Relaxed structures: Pm-3m Pd3Sn(111) on P63/mmc Zr(0001)

1 cell of Pd3Sn(111) on 3 of Zr(0001), with [1-10] along [1-100]; the film is strained by −0.7% and −0.7% in the plane and +0.8% along its normal. The learned potential PET-MAD placed the film on the substrate, for up to three pairs of terminations. DFT then relaxed up to 6 Å on each side of the interface, with the rest of the substrate held and the rest of the film rigid, and the same atoms of each slab alone.

The interface (15 Pd, 5 Sn and 15 Zr atoms), relaxed in r2SCAN+rVV10:
35
Lattice="0 5.6055 0 -4.8545 -2.8027 0 0 0 35.84" pbc="T T F"
Zr -3.248 -1.869 6.98
Zr -1.63 0.934 6.98
Zr -0.012 3.737 6.98
Zr -4.854 -0.936 9.406
Zr -3.236 1.866 9.406
Zr -1.617 4.669 9.406
Zr -3.236 -1.868 12.014
Zr -1.618 0.934 12.014
Zr 0 3.737 12.014
Zr -4.851 -0.939 14.619
Zr -3.238 1.866 14.571
Zr -1.618 4.664 14.615
Zr -4.825 0.95 17.11
Zr -1.647 0.939 17.1
Zr -3.229 3.696 17.111
Pd -3.218 -0.783 19.474
Pd -0.635 0.373 19.459
Pd -0.93 3.151 19.467
Sn -3.221 1.848 19.673
Pd -4.103 0.473 21.885
Pd -1.602 1.769 21.882
Pd -3.968 3.293 21.884
Sn -1.599 4.65 21.89
Sn -4.836 -0.963 24.209
Pd -2.409 0.439 24.209
Pd -4.836 1.84 24.209
Pd -2.409 3.241 24.209
Pd -3.214 -0.958 26.503
Pd -0.793 0.431 26.506
Sn -3.215 1.839 26.528
Pd -0.799 3.248 26.508
Pd -4.021 0.442 28.77
Pd -1.598 1.841 28.773
Pd -4.023 3.235 28.765
Sn -1.601 4.643 28.873

The strained slab of Pm-3m Pd3Sn(111) alone (15 Pd and 5 Sn atoms), relaxed in r2SCAN+rVV10:
20
Lattice="0 5.6055 0 -4.8545 -2.8027 0 0 0 22.4" pbc="T T F"
Pd -3.215 -0.971 6.631
Pd -0.786 0.432 6.631
Sn -3.217 1.828 6.601
Pd -0.789 3.232 6.63
Pd -4.023 0.434 8.907
Pd -1.594 1.838 8.908
Pd -4.02 3.24 8.908
Sn -1.595 4.638 8.891
Sn -4.832 -0.966 11.207
Pd -2.404 0.435 11.207
Pd -4.832 1.836 11.207
Pd -2.404 3.238 11.207
Pd -3.209 -0.962 13.501
Pd -0.788 0.427 13.503
Sn -3.21 1.835 13.526
Pd -0.795 3.244 13.506
Pd -4.017 0.438 15.767
Pd -1.594 1.837 15.77
Pd -4.019 3.232 15.762
Sn -1.597 4.639 15.871
